Relaxed point defects in Cu4Al4Si7Se18 (C2)

Each is one defect in a periodic cell, named by the atoms that it adds and removes. Nearby atoms may have rearranged, and its site needn't be the most stable one. Unless it was free, the lattice is the bulk crystal's, which may come from another functional.

One Se vacancy (Al8Cu8Se35Si14, charge +2), relaxed in r2SCAN+rVV10:
65
Lattice="0 -10.6926 0 -10.9852 0 -0.0092 2.7306 0 -13.271" pbc="T T T"
Se -5.302 -8.211 -13.262
Si -2.812 -5.224 -13.254
Se 0.113 -2.777 -13.261
Si -8.14 -0.043 -13.267
Se -5.67 -2.848 -13.226
Si -6.76 -9.341 -11.887
Si -4.116 -6.769 -11.916
Si -1.319 -3.939 -11.883
Si 1.334 -1.372 -11.908
Se -0.018 -10.627 -10.755
Se -8.261 -7.933 -10.843
Se 0.026 -5.45 -10.766
Se -2.777 -2.532 -10.789
Se -2.726 -8.106 -10.682
Se -5.48 -5.367 -10.717
Se -8.284 -2.723 -10.657
Se -5.444 -0.103 -10.68
Cu 1.466 -9.361 -9.366
Cu -4.05 -3.993 -9.372
Al -6.826 -6.775 -9.297
Al -1.45 -6.631 -9.282
Al -1.309 -1.368 -9.295
Cu -4.2 -9.339 -9.229
Cu 1.242 -4.029 -9.246
Al -6.963 -1.291 -9.249
Se 0.034 -8.01 -7.95
Se -8.256 -5.402 -7.914
Se -5.466 -2.663 -7.933
Se -2.77 -0.06 -7.878
Se -2.847 -5.343 -7.823
Se -8.356 -0.011 -7.789
Se -5.527 -8.044 -7.727
Se -0.021 -2.672 -7.738
Si -1.36 -9.361 -6.737
Si -6.861 -4.02 -6.721
Si -1.445 -4.045 -6.578
Si -6.949 -9.405 -6.545
Se -2.803 -8.013 -5.551
Se -8.306 -2.712 -5.514
Se -5.483 -5.387 -5.432
Se 0.03 -5.39 -5.429
Se 0.001 -0.02 -5.425
Se -5.486 -0.031 -5.339
Se -8.411 -8.124 -5.237
Se -2.897 -2.796 -5.227
Al -1.407 -6.757 -4.112
Cu -3.988 -9.365 -4.019
Al -6.929 -6.668 -4.015
Cu -9.551 -4.066 -3.996
Al -6.939 -1.437 -4.049
Al -1.388 -1.374 -3.998
Cu -9.891 -9.439 -3.697
Cu -4.205 -4.268 -3.675
Se -5.404 -7.978 -2.647
Se 0.005 -2.746 -2.598
Se -2.688 -10.658 -2.504
Se -8.301 -5.427 -2.496
Se -5.503 -2.56 -2.473
Se -8.218 -0.052 -2.535
Se 0.042 -7.648 -2.377
Se -2.448 -5.361 -2.404
Si -0.662 -9.746 -1.987
Si -4.531 -6.023 -1.957
Si -6.973 -3.938 -1.326
Si -9.566 -1.474 -1.32

One Se vacancy (Al8Cu8Se35Si14, charge -2), relaxed in r2SCAN+rVV10:
65
Lattice="0 -10.6926 0 -10.9852 0 -0.0092 2.7306 0 -13.271" pbc="T T T"
Se -5.37 -8.177 -13.253
Se 0.128 -2.837 -13.254
Si -4.121 -6.722 -11.956
Si 1.363 -1.368 -11.956
Si -6.856 -9.364 -11.94
Si -1.36 -4.02 -11.94
Se -0.015 -10.659 -10.755
Se -8.272 -7.913 -10.811
Se 0.029 -5.474 -10.772
Se -2.76 -2.569 -10.796
Se -2.737 -8.081 -10.708
Se -5.493 -5.354 -10.718
Se -8.264 -2.719 -10.687
Se -5.475 -0.096 -10.737
Cu 1.437 -9.353 -9.364
Cu -4.044 -4.009 -9.365
Cu -4.188 -9.372 -9.306
Al -6.799 -6.776 -9.296
Al -1.45 -6.634 -9.29
Cu 1.284 -4.057 -9.306
Al -1.291 -1.401 -9.302
Al -6.955 -1.286 -9.284
Se 0.014 -8.003 -7.951
Se -5.485 -2.668 -7.96
Se -8.246 -5.401 -7.937
Se -2.742 -0.037 -7.936
Se -8.317 -10.674 -7.815
Se -5.456 -8.058 -7.788
Se -2.8 -5.321 -7.812
Se 0.042 -2.703 -7.798
Si -1.369 -9.356 -6.689
Si -6.857 -4.035 -6.704
Si -6.892 -9.373 -6.56
Si -1.391 -4.006 -6.55
Se 0.047 -10.671 -5.463
Se -2.789 -8.039 -5.485
Se -5.426 -5.338 -5.484
Se -8.291 -2.707 -5.507
Se 0.001 -5.394 -5.368
Se -5.496 -0.07 -5.382
Se -8.255 -7.997 -5.341
Se -2.773 -2.64 -5.332
Cu -4.061 -9.414 -3.993
Al -6.746 -6.665 -3.964
Cu -9.552 -4.046 -3.977
Al -6.946 -1.418 -3.989
Cu -9.722 -9.32 -3.92
Al -1.437 -6.742 -3.945
Cu -4.195 -4.016 -3.922
Al -1.341 -1.23 -3.945
Se -8.261 -10.684 -2.594
Se -5.466 -8.094 -2.584
Se -8.251 -5.45 -2.554
Se -2.79 -5.383 -2.562
Se -0.01 -2.708 -2.608
Se -0.007 -7.919 -2.47
Se -5.476 -2.575 -2.505
Se -2.798 -0.068 -2.494
Si -6.886 -4.015 -1.353
Si -9.627 -1.366 -1.34
Si -1.638 -9.114 -1.166
Si -3.909 -6.967 -1.161
Si -0.05 -10.627 -0.084
Si -5.454 -5.379 -0.086
Se -8.342 -2.796 -0.064

One Se vacancy (Al8Cu8Se35Si14, charge +1, atomic moments summing to 0.6 μB), relaxed in r2SCAN+rVV10:
65
Lattice="0 -10.6926 0 -10.9852 0 -0.0092 2.7306 0 -13.271" pbc="T T T"
Si -2.817 -5.228 -13.263
Si -8.169 -0.027 -13.273
Se -5.317 -8.205 -13.249
Se -5.667 -2.832 -13.229
Se 0.125 -2.786 -13.245
Si -6.783 -9.35 -11.887
Si -4.119 -6.761 -11.914
Si -1.321 -3.953 -11.887
Si 1.35 -1.369 -11.899
Se -8.26 -7.923 -10.831
Se 0.03 -5.456 -10.765
Se -2.774 -2.539 -10.793
Se -0.021 -10.637 -10.746
Se -2.722 -8.102 -10.687
Se -5.484 -5.362 -10.712
Se -5.446 -0.1 -10.688
Se -8.283 -2.727 -10.644
Cu 1.462 -9.357 -9.367
Cu -4.046 -3.993 -9.371
Al -6.818 -6.774 -9.288
Al -1.452 -6.626 -9.28
Al -1.309 -1.379 -9.288
Al -6.961 -1.282 -9.253
Cu -4.191 -9.344 -9.242
Cu 1.251 -4.048 -9.241
Se 0.026 -8.009 -7.958
Se -8.256 -5.411 -7.904
Se -5.473 -2.663 -7.94
Se -2.771 -0.063 -7.887
Se -2.838 -5.335 -7.817
Se -8.347 0.001 -7.792
Se -5.507 -8.046 -7.738
Se -0.012 -2.683 -7.747
Si -1.36 -9.368 -6.734
Si -6.862 -4.02 -6.716
Si -1.438 -4.036 -6.559
Si -6.942 -9.386 -6.545
Se -2.793 -8.021 -5.541
Se -5.469 -5.375 -5.451
Se -8.299 -2.708 -5.506
Se 0.008 -0.015 -5.454
Se 0.029 -5.393 -5.419
Se -5.493 -0.044 -5.36
Se -8.381 -8.11 -5.25
Se -2.868 -2.785 -5.209
Al -1.391 -6.777 -4.085
Cu -4.021 -9.378 -4.036
Al -6.897 -6.672 -4.02
Cu -9.555 -4.06 -3.99
Al -6.937 -1.428 -4.029
Al -1.385 -1.315 -3.966
Cu -9.898 -9.458 -3.705
Cu -4.229 -4.26 -3.678
Se -5.411 -7.997 -2.643
Se 0.003 -2.733 -2.596
Se -2.756 -10.669 -2.493
Se -8.283 -5.426 -2.51
Se -5.494 -2.553 -2.466
Se -8.199 -0.036 -2.53
Se 0.023 -7.672 -2.366
Se -2.456 -5.378 -2.41
Si -0.664 -9.824 -2.034
Si -4.567 -6.007 -1.992
Si -6.973 -3.93 -1.327
Si -9.569 -1.447 -1.323

One Se vacancy (Al8Cu8Se35Si14, charge -1, atomic moments summing to 0.5 μB), loosely relaxed in r2SCAN+rVV10:
65
Lattice="0 -10.6926 0 -10.9852 0 -0.0092 2.7306 0 -13.271" pbc="T T T"
Se -5.367 -8.183 -13.26
Se 0.135 -2.837 -13.257
Si -6.85 -9.341 -11.918
Si -4.118 -6.753 -11.937
Si -1.33 -4.019 -11.92
Si 1.345 -1.371 -11.935
Se -8.279 -7.902 -10.805
Se 0.041 -5.481 -10.755
Se -2.758 -2.578 -10.804
Se -0.026 -10.655 -10.747
Se -2.726 -8.092 -10.689
Se -5.479 -5.357 -10.722
Se -8.263 -2.714 -10.684
Se -5.483 -0.097 -10.736
Cu 1.435 -9.353 -9.361
Cu -4.041 -4.008 -9.363
Cu -4.193 -9.378 -9.296
Al -6.798 -6.768 -9.294
Al -1.445 -6.633 -9.271
Cu 1.29 -4.051 -9.294
Al -1.304 -1.402 -9.299
Al -6.96 -1.282 -9.27
Se -5.479 -2.666 -7.957
Se 0.019 -8.007 -7.938
Se -8.242 -5.399 -7.931
Se -2.759 -0.053 -7.924
Se -8.329 -10.673 -7.805
Se -5.462 -8.056 -7.787
Se -2.803 -5.315 -7.804
Se 0.042 -2.69 -7.795
Si -1.376 -9.364 -6.702
Si -6.851 -4.033 -6.706
Si -6.9 -9.371 -6.563
Si -1.386 -4 -6.557
Se 0.043 -10.665 -5.459
Se -2.804 -8.044 -5.501
Se -5.415 -5.342 -5.485
Se -8.292 -2.71 -5.511
Se 0.015 -5.392 -5.387
Se -5.498 -0.07 -5.392
Se -8.257 -7.993 -5.32
Se -2.774 -2.647 -5.314
Cu -4.067 -9.419 -4.001
Al -6.739 -6.658 -3.972
Al -1.437 -6.739 -4.005
Cu -9.549 -4.048 -3.983
Al -6.948 -1.418 -4.005
Al -1.338 -1.228 -3.954
Cu -9.722 -9.329 -3.909
Cu -4.206 -4.016 -3.91
Se -8.258 -10.688 -2.591
Se -5.458 -8.108 -2.572
Se -8.249 -5.452 -2.559
Se -2.768 -5.383 -2.57
Se -0.009 -2.708 -2.616
Se -0.029 -7.903 -2.482
Se -5.483 -2.569 -2.501
Se -2.812 -0.06 -2.487
Si -6.885 -4.018 -1.365
Si -9.633 -1.363 -1.356
Si -1.635 -9.113 -1.244
Si -3.901 -6.951 -1.246
Si -5.426 -5.403 -0.056
Se -8.354 -2.805 -0.054
Si -0.068 -10.606 -0.049

One interstitial Cu atom (Al8Cu9Se36Si14, charge +1), loosely relaxed in r2SCAN+rVV10:
67
Lattice="0 -10.6926 0 -10.9852 0 -0.0092 2.7306 0 -13.271" pbc="T T T"
Si -8.21 -10.676 -13.27
Si -2.795 -5.343 -13.262
Se 0.018 -2.659 -13.252
Se -5.353 -8.18 -13.243
Si -6.805 -9.324 -11.875
Si -4.163 -6.749 -11.881
Si -1.399 -3.967 -11.876
Si 1.408 -1.385 -11.864
Se -8.266 -7.887 -10.814
Se 0.028 -5.409 -10.785
Se -2.817 -2.526 -10.781
Se -2.741 -8.082 -10.671
Se -5.514 -5.34 -10.695
Se -8.219 -2.769 -10.677
Se -5.462 -0.106 -10.722
Se 0.027 -0.005 -10.643
Cu -4.059 -3.999 -9.352
Cu -4.199 -9.378 -9.272
Cu 1.481 -9.292 -9.327
Al -6.818 -6.759 -9.259
Al -1.442 -6.612 -9.285
Cu 1.285 -4.036 -9.271
Al -6.939 -1.291 -9.254
Al -1.348 -1.432 -9.227
Se 0.018 -7.98 -7.941
Se -8.267 -5.397 -7.906
Se -5.473 -2.661 -7.93
Se -2.774 -0.042 -7.888
Se -8.324 -10.683 -7.811
Se -5.465 -8.047 -7.773
Se -2.821 -5.333 -7.818
Se 0.027 -2.706 -7.761
Si -1.365 -9.355 -6.706
Si -6.863 -4.026 -6.705
Si -6.9 -9.372 -6.575
Si -1.404 -4.045 -6.561
Se 0.072 -10.657 -5.477
Se -2.809 -8.037 -5.503
Se -5.424 -5.336 -5.483
Se -8.309 -2.705 -5.514
Se -8.295 -8.004 -5.359
Se -0.006 -5.412 -5.353
Se -5.495 -0.071 -5.395
Se -2.792 -2.691 -5.319
Al -1.261 -1.342 -4.055
Cu -4.107 -9.378 -4.023
Al -1.461 -6.764 -4.001
Al -6.814 -6.632 -4.047
Cu -9.549 -4.057 -3.994
Al -6.954 -1.416 -4.034
Cu -9.705 -9.33 -3.907
Cu -4.205 -4.041 -3.879
Se -5.549 -8.107 -2.621
Se -8.275 -5.461 -2.557
Se -0.01 -2.756 -2.588
Se -2.733 -0.056 -2.62
Se -8.25 -0.002 -2.586
Se 0.039 -7.861 -2.471
Se -2.764 -5.387 -2.507
Se -5.494 -2.566 -2.507
Si -1.348 -9.337 -1.408
Si -4.18 -6.78 -1.378
Si -6.921 -4.003 -1.405
Si -9.59 -1.411 -1.386
Se -2.928 -8.312 -0.03
Se -8.358 -2.825 -0.044
Cu -3.153 -0.164 -0.024

One interstitial Cu atom (Al8Cu9Se36Si14, charge -1), relaxed in r2SCAN+rVV10:
67
Lattice="0 -10.6926 0 -10.9852 0 -0.0092 2.7306 0 -13.271" pbc="T T T"
Cu -2.665 -8.396 -13.273
Se -5.083 -8.238 -13.185
Si -2.742 -5.288 -13.237
Se 0.079 -2.773 -13.223
Si 2.68 -0.04 -13.221
Si -6.896 -9.357 -11.983
Si -3.96 -6.741 -11.906
Si -1.373 -3.933 -11.91
Si 1.359 -1.429 -11.912
Se -8.297 -7.889 -10.828
Se 0.012 -5.415 -10.762
Se -2.811 -2.531 -10.769
Se -5.512 -0.092 -10.758
Se -5.445 -5.404 -10.715
Se -8.236 -2.765 -10.676
Se 0.026 -0.012 -10.685
Se -2.717 -8.074 -10.494
Cu 1.5 -9.342 -9.358
Cu -4.053 -4.006 -9.352
Al -6.82 -6.776 -9.317
Cu 1.29 -4.047 -9.274
Al -1.318 -1.411 -9.278
Al -6.957 -1.284 -9.305
Cu -4.254 -9.428 -9.246
Al -1.374 -6.588 -9.216
Se -5.476 -2.643 -7.96
Se 0.08 -8.007 -7.923
Se -8.247 -5.405 -7.922
Se -2.751 -0.048 -7.899
Se -5.492 -8.05 -7.771
Se -2.803 -5.311 -7.798
Se 0.039 -2.693 -7.777
Se -8.324 -0.005 -7.812
Si -1.35 -9.346 -6.719
Si -6.869 -3.995 -6.736
Si -6.92 -9.376 -6.579
Si -1.392 -4.011 -6.561
Se 0.063 -10.662 -5.465
Se -2.801 -8.028 -5.527
Se -5.438 -5.301 -5.503
Se -8.32 -2.695 -5.508
Se 0.01 -5.405 -5.373
Se -5.522 -0.055 -5.363
Se -8.304 -8.012 -5.335
Se -2.79 -2.648 -5.344
Cu -4.003 -9.425 -4.052
Al -6.826 -6.597 -4.075
Al -1.45 -6.762 -4.012
Cu -9.539 -4.062 -3.989
Al -6.978 -1.413 -4.005
Al -1.3 -1.292 -4.027
Cu -9.717 -9.349 -3.878
Cu -4.205 -4 -3.914
Se -5.416 -8.014 -2.754
Se -2.694 -5.304 -2.591
Se -0.007 -2.736 -2.62
Se -2.813 -0.142 -2.569
Se -8.285 -5.48 -2.548
Se -5.524 -2.581 -2.499
Se -8.258 -0.001 -2.541
Se -0.043 -7.938 -2.444
Si -1.448 -9.427 -1.37
Si -4.145 -6.649 -1.392
Si -6.934 -4.022 -1.37
Si -9.636 -1.405 -1.345
Se -2.986 -8.202 -0.046
Se -8.4 -2.869 -0.032

One interstitial Cu atom (Al8Cu9Se36Si14, charge -3), loosely relaxed in r2SCAN+rVV10:
67
Lattice="0 -10.6926 0 -10.9852 0 -0.0092 2.7306 0 -13.271" pbc="T T T"
Si -2.776 -5.435 -13.254
Si -8.18 -10.552 -13.219
Se -5.219 -8.135 -13.173
Se 0.11 -3.026 -13.068
Si 1.399 -1.24 -12.019
Si -6.707 -9.319 -11.924
Si -1.463 -4.128 -11.861
Si -4.048 -6.744 -11.844
Se -8.203 -7.899 -10.812
Se -2.808 -2.595 -10.768
Se -0.045 -10.655 -10.736
Se -0.029 -5.516 -10.679
Se -5.448 -5.344 -10.674
Se -8.304 -2.673 -10.709
Se -5.428 -0.117 -10.676
Se -2.705 -8.087 -10.572
Cu 1.429 -9.311 -9.406
Al -6.799 -6.74 -9.285
Cu -4.064 -3.978 -9.276
Cu 1.241 -4.006 -9.321
Al -1.301 -1.409 -9.312
Al -6.988 -1.273 -9.305
Cu -4.176 -9.398 -9.219
Al -1.459 -6.624 -9.156
Se -8.264 -5.343 -7.96
Se 0.043 -8.004 -7.889
Se -5.514 -2.609 -7.921
Se -2.719 -0.057 -7.871
Se -8.374 -10.661 -7.849
Se -5.474 -8.042 -7.772
Se 0.017 -2.673 -7.783
Se -2.832 -5.295 -7.734
Si -6.898 -3.976 -6.706
Si -6.951 -9.36 -6.61
Si -1.319 -9.377 -6.649
Si -1.447 -3.924 -6.488
Se -5.496 -5.316 -5.495
Se -8.323 -2.662 -5.475
Se -8.318 -7.972 -5.405
Se -2.73 -8.022 -5.434
Se 0.009 -5.327 -5.374
Se -5.567 -0.007 -5.402
Se 0.001 -10.674 -5.338
Se -2.702 -2.58 -5.21
Cu -4.043 -9.324 -4.012
Al -6.895 -6.585 -4.037
Cu -4.179 -4.023 -3.987
Al -6.93 -1.418 -3.967
Cu -9.657 -9.287 -3.898
Al -1.326 -6.734 -3.944
Cu -9.649 -3.93 -3.936
Al -1.472 -0.68 -3.509
Se -5.555 -8.016 -2.68
Se -3.689 -0.545 -2.72
Se -8.442 -5.495 -2.568
Se -2.772 -5.364 -2.592
Se -0.098 -2.529 -2.586
Se -8.214 -10.687 -2.536
Se -5.59 -2.755 -2.488
Se 0.22 -7.714 -2.447
Si -1.177 -9.532 -1.703
Si -4.073 -6.821 -1.383
Si -7.026 -4.141 -1.365
Si -9.614 -1.364 -1.29
Cu -2.349 -0.875 -0.845
Se -2.766 -8.355 -0.278
Se -8.416 -2.887 -0.006

One interstitial Cu atom (Al8Cu9Se36Si14, charge -2, atomic moments summing to 0.4 μB), loosely relaxed in r2SCAN+rVV10:
67
Lattice="0 -10.6926 0 -10.9852 0 -0.0092 2.7306 0 -13.271" pbc="T T T"
Si -2.791 -5.414 -13.266
Se -5.338 -8.17 -13.185
Se 0.255 -2.992 -13.075
Si -6.851 -9.326 -11.907
Si -4.103 -6.771 -11.883
Si -1.439 -4.076 -11.884
Si 1.455 -1.35 -11.87
Se -8.276 -7.882 -10.783
Se -2.791 -2.549 -10.799
Se -0.03 -5.488 -10.704
Se -5.466 -5.352 -10.689
Se -5.492 -0.093 -10.71
Se -0.006 -0.001 -10.712
Se -2.721 -8.103 -10.63
Se -8.22 -2.737 -10.604
Cu 1.422 -9.323 -9.355
Cu -4.198 -9.394 -9.26
Al -6.802 -6.749 -9.276
Cu -4.047 -3.979 -9.332
Cu 1.238 -4.038 -9.28
Al -1.318 -1.405 -9.271
Al -1.49 -6.624 -9.207
Al -6.941 -1.268 -9.228
Se 0.011 -7.989 -7.912
Se -8.25 -5.359 -7.932
Se -5.464 -2.631 -7.902
Se -2.747 -0.034 -7.879
Se -8.355 -10.659 -7.809
Se -5.462 -8.041 -7.776
Se -2.836 -5.294 -7.759
Se 0.013 -2.677 -7.772
Si -1.346 -9.351 -6.654
Si -6.87 -3.992 -6.692
Si -6.924 -9.351 -6.585
Si -1.454 -3.931 -6.492
Se -5.471 -5.328 -5.477
Se -8.304 -2.667 -5.488
Se 0.003 -10.656 -5.376
Se -8.306 -7.971 -5.397
Se -2.748 -8.016 -5.407
Se 0.004 -5.335 -5.39
Se -5.536 -0.011 -5.389
Se -2.714 -2.576 -5.223
Cu -4.037 -9.35 -3.972
Al -6.882 -6.591 -4.025
Cu -4.176 -4.009 -3.978
Cu -9.637 -3.947 -3.965
Al -6.929 -1.413 -3.978
Cu -9.666 -9.28 -3.913
Al -1.322 -6.722 -3.941
Al -1.475 -0.72 -3.589
Se -5.556 -8.027 -2.652
Se -8.229 -10.684 -2.558
Se -8.441 -5.494 -2.574
Se -2.765 -5.348 -2.583
Se -0.094 -2.534 -2.632
Se -3.625 -0.545 -2.635
Se -5.578 -2.726 -2.488
Se 0.247 -7.694 -2.446
Si -1.217 -9.477 -1.825
Si -4.081 -6.798 -1.387
Si -7.027 -4.123 -1.389
Si -9.609 -1.386 -1.33
Cu -2.317 -0.78 -0.725
Se -2.742 -8.333 -0.301
Si -0.004 -10.633 -0.006
Se -8.42 -2.878 -0.019

One interstitial Al atom (Al9Cu8Se36Si14, charge +1), relaxed in r2SCAN+rVV10:
67
Lattice="0 -10.6926 0 -10.9852 0 -0.0092 2.7306 0 -13.271" pbc="T T T"
Se -5.345 -8.203 -13.257
Se 0.064 -2.776 -13.259
Al -2.112 -10.175 -12.747
Si -6.821 -9.36 -11.898
Si -4.16 -6.738 -11.926
Si -1.359 -3.987 -11.894
Si 1.352 -1.409 -11.923
Se -8.256 -7.902 -10.838
Se 0.031 -5.447 -10.773
Se -2.794 -2.562 -10.778
Se -0.011 -10.689 -10.686
Se -2.763 -8.087 -10.664
Se -5.509 -5.356 -10.717
Se -8.273 -2.743 -10.681
Se -5.472 -0.134 -10.737
Cu 1.469 -9.31 -9.362
Cu -4.061 -4.023 -9.356
Cu -4.222 -9.412 -9.281
Al -6.815 -6.775 -9.276
Al -1.418 -6.615 -9.264
Cu 1.275 -4.055 -9.28
Al -6.966 -1.297 -9.264
Al -1.343 -1.438 -9.232
Se -5.486 -2.672 -7.96
Se 0.023 -8.006 -7.944
Se -8.264 -5.41 -7.93
Se -2.778 -0.053 -7.902
Se -8.334 -10.676 -7.819
Se -5.465 -8.056 -7.784
Se -2.823 -5.344 -7.818
Se 0.033 -2.712 -7.77
Si -1.372 -9.369 -6.708
Si -6.868 -4.035 -6.722
Si -6.904 -9.376 -6.575
Si -1.411 -4.034 -6.563
Se 0.058 -10.671 -5.48
Se -2.82 -8.046 -5.521
Se -5.429 -5.336 -5.495
Se -8.311 -2.713 -5.528
Se -8.294 -8.01 -5.351
Se -0.009 -5.411 -5.372
Se -5.501 -0.065 -5.386
Se -2.804 -2.665 -5.347
Cu -4.058 -9.409 -4.011
Al -1.47 -6.766 -4.026
Al -6.815 -6.628 -4.046
Cu -9.548 -4.065 -4.004
Al -6.964 -1.421 -4.039
Al -1.301 -1.31 -4.039
Cu -9.716 -9.343 -3.915
Cu -4.226 -4.005 -3.916
Se -5.507 -8.087 -2.635
Se -8.285 -5.469 -2.555
Se -2.75 -5.335 -2.571
Se -0.019 -2.757 -2.619
Se -2.785 -0.114 -2.563
Se -8.257 -0.004 -2.589
Se -0.002 -7.891 -2.489
Se -5.506 -2.563 -2.51
Si -1.401 -9.362 -1.429
Si -4.142 -6.72 -1.42
Si -6.937 -3.995 -1.412
Si -9.618 -1.411 -1.404
Se -8.384 -2.824 -0.056
Si 0.003 -10.686 -0.011
Se -2.851 -8.14 -0.04
Si -5.508 -5.327 -0.02

One interstitial Al atom (Al9Cu8Se36Si14, charge +3), relaxed in r2SCAN+rVV10:
67
Lattice="0 -10.6926 0 -10.9852 0 -0.0092 2.7306 0 -13.271" pbc="T T T"
Si -6.797 -9.439 -11.95
Si -4.172 -6.778 -12
Si -1.376 -4.061 -11.959
Si 1.386 -1.503 -12.01
Al -0.328 -8.258 -11.1
Se -8.223 -7.887 -10.933
Se -2.795 -2.627 -10.862
Se -5.494 -5.407 -10.752
Se -5.482 -0.197 -10.762
Se -0.07 -0.112 -10.786
Se -8.299 -2.809 -10.691
Se -0.08 -5.583 -10.631
Se -2.773 -8.059 -10.538
Cu 1.359 -9.24 -9.537
Cu -4.099 -4.012 -9.397
Cu -4.277 -9.522 -9.257
Al -6.817 -6.772 -9.273
Cu 1.299 -4.113 -9.254
Al -7.018 -1.321 -9.289
Al -1.421 -1.515 -9.249
Al -1.62 -6.509 -9.022
Se -0.063 -8.036 -7.992
Se -5.552 -2.69 -7.983
Se -8.407 -10.608 -7.933
Se -8.291 -5.471 -7.917
Se -2.818 -0.132 -7.914
Se -5.477 -8.078 -7.818
Se -0.014 -2.766 -7.82
Se -2.999 -5.247 -7.671
Si -1.419 -9.478 -6.692
Si -6.914 -4.057 -6.717
Si -6.947 -9.378 -6.61
Si -1.458 -3.994 -6.503
Se -2.841 -8.102 -5.561
Se -8.365 -2.706 -5.578
Se -5.494 -5.36 -5.484
Se 0.048 -0.065 -5.517
Se -8.332 -8.029 -5.384
Se -0.037 -5.433 -5.423
Se -5.551 -0.092 -5.448
Se -2.844 -2.616 -5.317
Cu -4.099 -9.455 -4.052
Al -1.479 -6.812 -4.077
Al -6.989 -1.457 -4.074
Cu -9.725 -9.412 -3.98
Al -6.864 -6.668 -4.041
Cu -9.566 -4.085 -4.048
Cu -4.279 -3.996 -3.955
Al -1.336 -1.296 -3.995
Se -2.795 -5.354 -2.678
Se -5.531 -8.148 -2.64
Se 0.021 -7.942 -2.569
Se -8.334 -5.494 -2.568
Se -0.047 -2.79 -2.644
Se -8.274 -0.037 -2.63
Se -5.536 -2.576 -2.52
Se -2.834 -0.102 -2.514
Si -1.33 -9.43 -1.482
Si -4.219 -6.684 -1.522
Si -6.988 -4.002 -1.454
Si -9.601 -1.477 -1.456
Se -2.584 -7.856 -0.177
Si -5.547 -5.348 -0.083
Se -8.415 -2.869 -0.06
Si -10.95 -0.066 -0.072
Se -8.014 -8.312 -0.011
Se -2.572 -2.979 -0.013

One interstitial Al atom (Al9Cu8Se36Si14, charge -1), loosely relaxed in r2SCAN+rVV10:
67
Lattice="0 -10.6926 0 -10.9852 0 -0.0092 2.7306 0 -13.271" pbc="T T T"
Si 2.668 -0.014 -13.258
Si -2.641 -5.272 -13.209
Se 0.106 -2.79 -13.219
Si -3.793 -7.018 -12.107
Si -7.044 -9.372 -11.873
Si -1.311 -3.94 -11.857
Si 1.341 -1.407 -11.913
Se -5.306 -5.558 -10.888
Se -2.789 -2.554 -10.759
Se -5.496 -0.009 -10.755
Se -0.008 -10.679 -10.708
Se -8.377 -7.933 -10.675
Se 0.048 -5.403 -10.691
Se -8.217 -2.712 -10.676
Se -2.525 -8.111 -10.486
Al -6.718 -6.766 -9.404
Cu -4.081 -4.122 -9.444
Cu -4.165 -9.364 -9.278
Al -1.316 -1.388 -9.279
Al -6.921 -1.263 -9.283
Cu 1.397 -9.406 -9.231
Cu 1.33 -4.008 -9.243
Al -1.36 -6.581 -9.15
Se -8.167 -5.412 -7.989
Se -5.44 -2.683 -8.005
Se -2.763 -0.058 -7.893
Se -5.445 -8.022 -7.798
Se 0.083 -7.992 -7.796
Se -2.79 -5.267 -7.768
Se 0.068 -2.64 -7.78
Se -8.286 -0.02 -7.754
Si -6.823 -4.03 -6.757
Si -1.374 -9.365 -6.694
Si -6.864 -9.345 -6.587
Si -1.37 -3.948 -6.562
Se 0.063 -10.668 -5.463
Se -2.846 -8.049 -5.524
Se -5.399 -5.309 -5.483
Se -8.267 -2.74 -5.518
Se 0.023 -5.351 -5.381
Se -5.481 -0.033 -5.359
Se -8.236 -7.971 -5.337
Se -2.767 -2.595 -5.327
Al -1.463 -6.745 -4.097
Cu -4.061 -9.385 -3.957
Cu -9.69 -9.314 -3.956
Al -6.782 -6.581 -4.01
Cu -9.504 -4.064 -3.961
Al -6.941 -1.422 -4.035
Al -1.284 -1.261 -3.979
Cu -4.21 -3.936 -3.929
Se -2.691 -5.279 -2.661
Se -8.249 -10.682 -2.617
Se -5.448 -7.988 -2.568
Se -0.028 -7.887 -2.578
Se 0.027 -2.719 -2.593
Se -8.225 -5.433 -2.488
Se -5.481 -2.527 -2.491
Se -2.774 -0.084 -2.519
Si -1.411 -9.299 -1.382
Si -4.009 -6.608 -1.364
Si -6.846 -3.981 -1.325
Si -9.584 -1.373 -1.35
Al -6.448 -9.327 -0.108
Se -8.775 -8.127 -0.128
Se -2.787 -8.045 -0.018
Se -8.319 -2.776 -0.01
